Relaxed surfaces of Ta5SeS (I4mm)

Miller indices refer to the conventional cell with roughly a = 3.3 Å, c = 22.0 Å. A slab's termination, or an adsorbate's site, needn't be the most stable one. Unless it was free, the lattice is the bulk crystal's, which may come from another functional.

A (001) slab (1 S, 1 Se and 5 Ta atoms), relaxed in r2SCAN+rVV10 with the first 3 atoms held:
7
Lattice="3.3242 0 0 0 3.3242 0 0 0 23.6586" pbc="T T F"
Ta 0 0 10.117
Ta 1.662 1.662 11.721
Ta 0 0 13.328
S 0 0 7.419
Ta 1.662 1.662 8.442
Ta 1.662 1.662 14.958
Se 0 0 16.212
